Relaxed crystal structures

Mn2Ga2Sn (C2/m), relaxed in r2SCAN:
{"group": "C2/m", "cell": {"a": 8.167, "b": 4.297, "c": 5.102, "beta": 94.45}, "sites": [["Mn", "4i", 0.3305, 0, 0.1349], ["Ga", "4i", 0.336, 0, 0.6299], ["Sn", "2a", 0, 0, 0]]}

Mn2Ga2Si (P-3m1), relaxed in r2SCAN:
{"group": "P-3m1", "cell": {"a": 4.055, "c": 5.077}, "sites": [["Mn", "2d", "1/3", "2/3", 0.1147], ["Ga", "2d", "1/3", "2/3", 0.6197], ["Si", "1a", 0, 0, 0]]}

Mn2Al2Ge (C2/m), relaxed in r2SCAN:
{"group": "C2/m", "cell": {"a": 7.616, "b": 3.955, "c": 5.143, "beta": 93.44}, "sites": [["Mn", "4i", 0.3328, 0, 0.1289], ["Al", "4i", 0.3415, 0, 0.6309], ["Ge", "2a", 0, 0, 0]]}

Mn2Al2Sb (C2/m), relaxed in r2SCAN:
{"group": "C2/m", "cell": {"a": 8.11, "b": 4.113, "c": 5.236, "beta": 90.7}, "sites": [["Mn", "4i", 0.3213, 0, 0.1438], ["Al", "4i", 0.3497, 0, 0.6267], ["Sb", "2a", 0, 0, 0]]}

Mn2Al2As (C2/m), relaxed in r2SCAN:
{"group": "C2/m", "cell": {"a": 7.905, "b": 3.782, "c": 5.279, "beta": 91.34}, "sites": [["Mn", "4i", 0.3299, 0, 0.1386], ["Al", "4i", 0.3544, 0, 0.6279], ["As", "2a", 0, 0, 0]]}
